Relaxed structures from a DFT study of these cases:
- solid C22H49N3Si3 (SMILES C[Si](C)(C)N(C(=NC1CCCCC1)N([Si](C)(C)C)[Si](C)(C)C)C1CCCCC1); molecular crystal, 2 formula units per primitive cell
- gaseous C22H49N3Si3 (SMILES C[Si](C)(C)N(C(=NC1CCCCC1)N([Si](C)(C)C)[Si](C)(C)C)C1CCCCC1); 2 formula units per primitive cell

They can include metastable forms, forms that only their symmetry keeps from distorting, and reference structures, such as a clean host or a free molecule. Many lattices were held, and may come from another functional.

The crystal (C22H49N3Si3), relaxed in rev-vdW-DF2 with the lattice free:
{"group": "P-1", "cell": {"a": 8.953, "b": 11.151, "c": 14.074, "alpha": 101.33, "beta": 104.48, "gamma": 90.6}, "sites": [["C", "2i", 0.0123, 0.5726, 0.1365], ["C", "2i", 0.041, 0.7357, 0.4312], ["C", "2i", 0.0488, 0.685, 0.5258], ["C", "2i", 0.0592, 0.0536, 0.8079], ["C", "2i", 0.14, 0.7742, 0.6204], ["C", "2i", 0.1737, 0.4435, 0.3035], ["C", "2i", 0.179, 0.0894, 0.1331], ["C", "2i", 0.1832, 0.7873, 0.0033], ["C", "2i", 0.2028, 0.7689, 0.4217], ["C", "2i", 0.2455, 0.0827, 0.3467], ["C", "2i", 0.2465, 0.7323, 0.9137], ["C", "2i", 0.2578, 0.7746, 0.2635], ["C", "2i", 0.2867, 0.8628, 0.5163], ["C", "2i", 0.2883, 0.4182, 0.1148], ["C", "2i", 0.3, 0.812, 0.6113], ["C", "2i", 0.3096, 0.8014, 0.1021], ["C", "2i", 0.3663, 0.385, 0.8033], ["C", "2i", 0.3848, 0.8114, 0.9099], ["C", "2i", 0.3935, 0.1822, 0.6281], ["C", "2i", 0.4209, 0.4541, 0.6165], ["C", "2i", 0.4502, 0.8794, 0.099], ["C", "2i", 0.4885, 0.1736, 0.9919], ["H", "2i", 0.0178, 0.5958, 0.0649], ["H", "2i", 0.0229, 0.3303, 0.6366], ["H", "2i", 0.0231, 0.1798, 0.566], ["H", "2i", 0.0281, 0.3478, 0.8191], ["H", "2i", 0.069, 0.3352, 0.4678], ["H", "2i", 0.075, 0.8573, 0.6323], ["H", "2i", 0.0753, 0.5041, 0.8807], ["H", "2i", 0.0839, 0.7299, 0.0061], ["H", "2i", 0.0881, 0.1003, 0.7522], ["H", "2i", 0.1015, 0.1137, 0.8827], ["H", "2i", 0.1023, 0.3577, 0.2665], ["H", "2i", 0.1049, 0.5967, 0.5196], ["H", "2i", 0.107, 0.1669, 0.1491], ["H", "2i", 0.1125, 0.4976, 0.3545], ["H", "2i", 0.1222, 0.9691, 0.8083], ["H", "2i", 0.1394, 0.8773, 0.9935], ["H", "2i", 0.142, 0.0524, 0.0519], ["H", "2i", 0.1504, 0.7329, 0.6868], ["H", "2i", 0.1542, 0.7216, 0.8433], ["H", "2i", 0.1817, 0.0715, 0.402], ["H", "2i", 0.2088, 0.3362, 0.0802], ["H", "2i", 0.2208, 0.9462, 0.5203], ["H", "2i", 0.2515, 0.1803, 0.3422], ["H", "2i", 0.2534, 0.4191, 0.7712], ["H", "2i", 0.2689, 0.1699, 0.622], ["H", "2i", 0.2689, 0.6849, 0.4188], ["H", "2i", 0.283, 0.4186, 0.3495], ["H", "2i", 0.2835, 0.639, 0.9201], ["H", "2i", 0.2947, 0.4491, 0.5837], ["H", "2i", 0.2989, 0.1286, 0.1517], ["H", "2i", 0.3065, 0.4608, 0.0538], ["H", "2i", 0.3434, 0.3067, 0.8357], ["H", "2i", 0.3464, 0.9025, 0.8978], ["H", "2i", 0.348, 0.7086, 0.1077], ["H", "2i", 0.3606, 0.8808, 0.6782], ["H", "2i", 0.3643, 0.0563, 0.3749], ["H", "2i", 0.3716, 0.7316, 0.6087], ["H", "2i", 0.3893, 0.115, 0.9933], ["H", "2i", 0.3995, 0.386, 0.152], ["H", "2i", 0.4015, 0.8906, 0.5095], ["H", "2i", 0.4086, 0.1663, 0.5515], ["H", "2i", 0.4168, 0.9737, 0.0955], ["H", "2i", 0.4301, 0.7708, 0.8453], ["H", "2i", 0.4306, 0.4584, 0.8647], ["H", "2i", 0.4439, 0.2643, 0.9845], ["H", "2i", 0.4519, 0.1108, 0.6651], ["H", "2i", 0.4553, 0.5492, 0.6575], ["H", "2i", 0.4582, 0.1142, 0.8308], ["H", "2i", 0.4772, 0.4349, 0.5543], ["N", "2i", 0.1921, 0.82, 0.3335], ["N", "2i", 0.2538, 0.846, 0.192], ["N", "2i", 0.3292, 0.6607, 0.2542], ["Si", "2i", 0.1553, 0.9837, 0.2197], ["Si", "2i", 0.2039, 0.5267, 0.2048], ["Si", "2i", 0.4677, 0.34, 0.7004]]}

A free molecule (22 C, 49 H, 3 N and 3 Si atoms), relaxed in rev-vdW-DF2:
77
pbc="F F F"
H -2.526 4.494 2.943
H -4.233 4.017 2.994
H 4.605 -2.187 -2.606
H 3.731 -3.25 -3.721
H -4.016 2.852 0.817
H -3.475 4.528 0.642
H -3.586 1.612 3.089
H -2.802 2.497 4.406
H 1.806 -1.67 -3.772
H 3.294 -0.821 -4.226
H 3.527 -4.044 -1.341
H 1.95 -3.625 -2.03
H -1.879 2.948 -0.486
H -1.083 3.813 0.836
H -0.685 2.653 3.069
H -1.17 0.965 3.284
H 3.516 0.089 -1.918
H 1.941 0.533 -2.589
H 3.647 -1.845 -0.184
H 2.162 -2.684 0.282
H -2.219 0.971 1.02
H 0.897 -1.431 -1.453
H 2.994 2.639 -1.11
H 3.242 3.464 0.445
H 1.584 3.204 -0.166
H 1.607 2.188 2.873
H 3.138 1.328 3.215
H 1.616 0.422 3.034
H 4.425 -0.466 1.382
H 4.943 1.22 1.226
H 4.723 0.238 -0.23
H -4.13 -0.255 -0.648
H -4.119 0.429 -2.289
H -3.529 1.397 -0.922
H -1.114 -2.361 -2.94
H -2.538 -1.589 -3.682
H -2.736 -2.595 -2.236
H -0.44 1.75 -2.09
H -0.09 0.488 -3.301
H -1.58 1.449 -3.425
H -3.396 -1.285 1.655
H -3.219 -3.046 1.866
H -3.661 -2.388 0.279
H -1.332 -3.954 -0.951
H -0.893 -4.564 0.658
H 0.332 -3.767 -0.352
H 0.853 -1.86 2.17
H -0.401 -2.83 2.987
H -0.539 -1.056 2.933
N -0.139 1.351 0.811
C 0.095 0.238 0.199
N 1.444 -0.07 0.002
N -0.894 -0.696 -0.25
C -3.236 3.7 2.643
C 3.594 -2.526 -2.902
C -3.224 3.565 1.118
C -2.825 2.385 3.309
C 2.783 -1.319 -3.385
C 2.918 -3.199 -1.703
C -1.867 3.066 0.611
C -1.46 1.913 2.8
C 2.545 -0.322 -2.245
C 2.676 -2.199 -0.565
C -1.456 1.739 1.272
C 1.841 -1.01 -1.063
C 2.586 2.759 -0.093
C 2.188 1.282 2.656
C 4.309 0.441 0.767
C -3.557 0.38 -1.34
C -2.072 -1.862 -2.721
C -0.891 0.963 -2.714
C -3.04 -2.209 1.171
C -0.728 -3.74 -0.058
C -0.229 -1.941 2.358
Si 2.538 1.112 0.814
Si -1.838 -0.3 -1.696
Si -1.204 -2.115 0.766
